Relaxed surfaces of Pd3Pb2Te2 (Pmmn)

Miller indices refer to the conventional cell with roughly a = 5.9 Å, b = 8.6 Å, c = 6.3 Å. A slab's termination, or an adsorbate's site, needn't be the most stable one. Unless it was free, the lattice is the bulk crystal's, which may come from another functional.

A (001) slab (8 Pb, 12 Pd and 8 Te atoms), relaxed in r2SCAN:
28
Lattice="5.964 0 0 0 8.6137 0 0 0 25.1203" pbc="T T F"
Te 4.473 4.6 7.075
Te 4.473 8.321 7.075
Pb 1.491 6.46 7.693
Pb 1.491 2.153 8.027
Pd 4.473 2.153 8.022
Pd 2.999 4.324 9.248
Pd 5.947 4.324 9.248
Pd 2.999 8.596 9.248
Pd 5.947 8.596 9.248
Pd 1.491 6.46 10.551
Pb 4.473 6.46 10.564
Pb 4.473 2.153 10.909
Te 1.491 0.346 11.356
Te 1.491 3.961 11.356
Te 4.473 4.652 13.765
Te 4.473 8.268 13.765
Pb 1.491 6.46 14.211
Pb 1.491 2.153 14.556
Pd 4.473 2.153 14.569
Pd 0.017 0.017 15.872
Pd 2.965 0.017 15.872
Pd 0.017 4.29 15.872
Pd 2.965 4.29 15.872
Pd 1.491 6.46 17.098
Pb 4.473 6.46 17.093
Pb 4.473 2.153 17.428
Te 1.491 0.293 18.045
Te 1.491 4.014 18.045

A (001) slab with H added as an adsorbate (1 H, 16 Pb, 24 Pd and 16 Te atoms), relaxed in r2SCAN with the first 28 atoms held:
57
Lattice="5.964 8.6137 0 -5.964 8.6137 0 0 0 25.1203" pbc="T T F"
Te -1.491 4.6 5.825
Te -1.491 8.321 5.825
Te 4.473 8.321 5.825
Te -1.491 13.214 5.825
Pb -4.473 6.46 6.443
Pb 1.491 6.46 6.443
Pd -1.491 2.153 6.772
Pb 1.491 2.153 6.777
Pd -1.491 10.767 6.772
Pb 1.491 10.767 6.777
Pd -2.965 4.324 7.998
Pd -0.017 4.324 7.998
Pd -2.965 8.596 7.998
Pd -0.017 8.596 7.998
Pd 2.999 8.596 7.998
Pd 5.947 8.596 7.998
Pd -2.965 12.938 7.998
Pd -0.017 12.938 7.998
Pd -4.473 6.46 9.301
Pb -1.491 6.46 9.314
Pd 1.491 6.46 9.301
Pb 4.473 6.46 9.314
Pb -1.491 2.153 9.659
Pb -1.491 10.767 9.659
Te 1.491 3.961 10.106
Te -4.473 8.959 10.106
Te 1.491 8.959 10.106
Te 1.491 12.575 10.106
Te -1.485 4.648 12.494
Te -1.5 8.27 12.523
Te 4.482 8.27 12.523
Te -1.497 13.261 12.494
Pb -4.473 6.481 12.911
Pb 1.491 6.455 12.924
Pb -4.473 10.748 13.265
Pd -1.477 10.769 13.303
Pb 1.491 10.779 13.265
Pd 4.459 10.769 13.303
Pd 0.025 4.276 14.595
Pd 2.957 4.276 14.595
Pd -5.939 8.617 14.633
Pd -3.007 8.617 14.633
Pd 0.029 8.638 14.61
Pd 2.953 8.638 14.61
Pd 0.034 12.949 14.59
Pd 2.948 12.949 14.59
Pd 1.491 6.448 15.831
Pb -1.462 6.454 15.79
Pb 4.444 6.454 15.79
Pd 1.491 15.059 16.005
Pb -1.432 10.794 16.145
Pb 4.414 10.794 16.145
Te 1.491 4 16.778
Te 1.491 8.881 16.8
Te -4.473 9.012 16.807
Te 1.491 12.555 16.774
H -4.473 7.108 17.501

A (001) slab with H added as an adsorbate (1 H, 16 Pb, 24 Pd and 16 Te atoms), relaxed in r2SCAN with the first 28 atoms held:
57
Lattice="5.964 8.6137 0 -5.964 8.6137 0 0 0 25.1203" pbc="T T F"
Te -1.491 4.6 5.825
Te -1.491 8.321 5.825
Te 4.473 8.321 5.825
Te -1.491 13.214 5.825
Pb -4.473 6.46 6.443
Pb 1.491 6.46 6.443
Pd -1.491 2.153 6.772
Pb 1.491 2.153 6.777
Pd -1.491 10.767 6.772
Pb 1.491 10.767 6.777
Pd -2.965 4.324 7.998
Pd -0.017 4.324 7.998
Pd -2.965 8.596 7.998
Pd -0.017 8.596 7.998
Pd 2.999 8.596 7.998
Pd 5.947 8.596 7.998
Pd -2.965 12.938 7.998
Pd -0.017 12.938 7.998
Pd -4.473 6.46 9.301
Pb -1.491 6.46 9.314
Pd 1.491 6.46 9.301
Pb 4.473 6.46 9.314
Pb -1.491 2.153 9.659
Pb -1.491 10.767 9.659
Te 1.491 3.961 10.106
Te -4.473 8.959 10.106
Te 1.491 8.959 10.106
Te 1.491 12.575 10.106
Te -1.495 4.648 12.508
Te -1.495 8.273 12.508
Te 4.474 8.272 12.511
Te -1.49 13.263 12.511
Pb -4.473 6.46 12.925
Pb 1.49 6.46 12.92
Pd -1.485 2.155 13.31
Pb 1.491 2.173 13.281
Pb 1.491 10.747 13.281
Pd -1.485 10.766 13.31
Pd 0.033 4.345 14.605
Pd 2.952 4.329 14.613
Pd -5.938 8.642 14.607
Pd -3.007 8.641 14.609
Pd 0.033 8.576 14.605
Pd 2.952 8.591 14.613
Pd 0.026 12.892 14.607
Pd 2.957 12.894 14.609
Pb -1.519 6.46 15.813
Pb -1.469 15.074 15.798
Pd 1.489 15.074 15.834
Pb -1.493 2.155 16.151
Pd 1.48 6.46 16.15
Pb -1.493 10.765 16.151
Te 1.483 3.919 16.776
Te -4.475 8.899 16.791
Te 1.483 9.002 16.776
Te 1.489 12.635 16.791
H 1.64 6.46 17.708

A (001) slab (16 Pb, 24 Pd and 16 Te atoms), relaxed in r2SCAN with the first 28 atoms held:
56
Lattice="5.964 8.6137 0 -5.964 8.6137 0 0 0 25.1203" pbc="T T F"
Te -1.491 4.6 5.825
Te -1.491 8.321 5.825
Te 4.473 8.321 5.825
Te -1.491 13.214 5.825
Pb -4.473 6.46 6.443
Pb 1.491 6.46 6.443
Pd -1.491 2.153 6.772
Pb 1.491 2.153 6.777
Pd -1.491 10.767 6.772
Pb 1.491 10.767 6.777
Pd -2.965 4.324 7.998
Pd -0.017 4.324 7.998
Pd -2.965 8.596 7.998
Pd -0.017 8.596 7.998
Pd 2.999 8.596 7.998
Pd 5.947 8.596 7.998
Pd -2.965 12.938 7.998
Pd -0.017 12.938 7.998
Pd -4.473 6.46 9.301
Pb -1.491 6.46 9.314
Pd 1.491 6.46 9.301
Pb 4.473 6.46 9.314
Pb -1.491 2.153 9.659
Pb -1.491 10.767 9.659
Te 1.491 3.961 10.106
Te -4.473 8.959 10.106
Te 1.491 8.959 10.106
Te 1.491 12.575 10.106
Te -1.491 4.644 12.494
Te -1.491 8.261 12.495
Te 4.473 8.262 12.495
Te -1.491 13.257 12.494
Pb 1.491 6.452 12.933
Pb 1.491 15.066 12.933
Pb -4.473 10.758 13.278
Pd -1.491 10.759 13.287
Pb 1.491 10.758 13.278
Pd 4.473 10.759 13.286
Pd 0.02 4.277 14.6
Pd 2.962 4.277 14.601
Pd -5.945 8.627 14.601
Pd -3.001 8.627 14.601
Pd 0.019 8.627 14.601
Pd 2.963 8.627 14.601
Pd 0.019 12.891 14.601
Pd 2.962 12.891 14.6
Pb -1.491 6.451 15.808
Pd 1.49 6.452 15.83
Pb -1.491 15.065 15.809
Pd 1.492 15.066 15.83
Pb -1.491 10.759 16.153
Pb 4.473 10.759 16.152
Te 1.491 4.005 16.777
Te -4.473 8.899 16.778
Te 1.491 8.899 16.778
Te 1.491 12.619 16.777

A (001) slab with CO added as an adsorbate (1 C, 1 O, 16 Pb, 24 Pd and 16 Te atoms), relaxed in r2SCAN with the first 28 atoms held:
58
Lattice="5.964 8.6137 0 -5.964 8.6137 0 0 0 25.1203" pbc="T T F"
Te -1.491 4.6 5.825
Te -1.491 8.321 5.825
Te 4.473 8.321 5.825
Te -1.491 13.214 5.825
Pb -4.473 6.46 6.443
Pb 1.491 6.46 6.443
Pd -1.491 2.153 6.772
Pb 1.491 2.153 6.777
Pd -1.491 10.767 6.772
Pb 1.491 10.767 6.777
Pd -2.965 4.324 7.998
Pd -0.017 4.324 7.998
Pd -2.965 8.596 7.998
Pd -0.017 8.596 7.998
Pd 2.999 8.596 7.998
Pd 5.947 8.596 7.998
Pd -2.965 12.938 7.998
Pd -0.017 12.938 7.998
Pd -4.473 6.46 9.301
Pb -1.491 6.46 9.314
Pd 1.491 6.46 9.301
Pb 4.473 6.46 9.314
Pb -1.491 2.153 9.659
Pb -1.491 10.767 9.659
Te 1.491 3.961 10.106
Te -4.473 8.959 10.106
Te 1.491 8.959 10.106
Te 1.491 12.575 10.106
Te -1.491 4.649 12.501
Te -1.491 8.269 12.487
Te 4.473 8.269 12.483
Te -1.491 13.269 12.498
Pb 1.492 6.456 12.926
Pb 1.49 15.069 12.926
Pb 1.489 2.15 13.273
Pd -1.491 10.765 13.277
Pb 1.493 10.764 13.273
Pd 4.473 10.763 13.289
Pd 0.017 4.276 14.608
Pd 2.957 4.27 14.602
Pd -5.945 8.631 14.599
Pd -3.003 8.628 14.591
Pd 0.021 8.628 14.591
Pd 2.963 8.631 14.599
Pd 0.025 12.884 14.602
Pd 2.965 12.889 14.608
Pb -1.491 6.455 15.799
Pd 1.488 6.45 15.821
Pb 4.473 6.479 15.793
Pd 1.494 15.064 15.821
Pb -1.491 10.762 16.142
Pb 4.473 10.749 16.159
Te 1.494 4.008 16.783
Te -4.473 8.896 16.773
Te 1.491 8.896 16.773
Te 1.488 12.621 16.783
C 4.473 7.645 18.621
O 4.473 7.777 19.74

A (001) slab with CO added as an adsorbate (1 C, 1 O, 16 Pb, 24 Pd and 16 Te atoms), relaxed in r2SCAN with the first 28 atoms held:
58
Lattice="5.964 8.6137 0 -5.964 8.6137 0 0 0 25.1203" pbc="T T F"
Te -1.491 4.6 5.825
Te -1.491 8.321 5.825
Te 4.473 8.321 5.825
Te -1.491 13.214 5.825
Pb -4.473 6.46 6.443
Pb 1.491 6.46 6.443
Pd -1.491 2.153 6.772
Pb 1.491 2.153 6.777
Pd -1.491 10.767 6.772
Pb 1.491 10.767 6.777
Pd -2.965 4.324 7.998
Pd -0.017 4.324 7.998
Pd -2.965 8.596 7.998
Pd -0.017 8.596 7.998
Pd 2.999 8.596 7.998
Pd 5.947 8.596 7.998
Pd -2.965 12.938 7.998
Pd -0.017 12.938 7.998
Pd -4.473 6.46 9.301
Pb -1.491 6.46 9.314
Pd 1.491 6.46 9.301
Pb 4.473 6.46 9.314
Pb -1.491 2.153 9.659
Pb -1.491 10.767 9.659
Te 1.491 3.961 10.106
Te -4.473 8.959 10.106
Te 1.491 8.959 10.106
Te 1.491 12.575 10.106
Te -1.488 4.658 12.504
Te -1.488 8.263 12.504
Te 4.47 8.263 12.504
Te -1.494 13.272 12.504
Pb -4.473 6.46 12.88
Pb 1.491 6.46 13.044
Pd -1.491 2.153 13.257
Pb 1.491 2.193 13.278
Pb 1.491 10.728 13.278
Pd -1.491 10.767 13.257
Pd 0.032 4.382 14.623
Pd 2.95 4.382 14.623
Pd 0.032 8.538 14.623
Pd 2.95 8.538 14.623
Pd -5.936 8.645 14.587
Pd -3.01 8.645 14.587
Pd 0.028 12.89 14.587
Pd 2.954 12.89 14.587
Pd -4.473 6.46 15.803
Pb -1.545 6.46 15.811
Pb -1.437 15.074 15.811
Pb -1.491 2.153 16.094
Pb -1.491 10.767 16.094
Pd 1.491 6.46 16.418
Te 1.491 3.736 16.711
Te 1.491 9.185 16.711
Te -4.473 8.895 16.774
Te 1.491 12.639 16.774
C 1.491 6.46 18.34
O 1.491 6.46 19.48
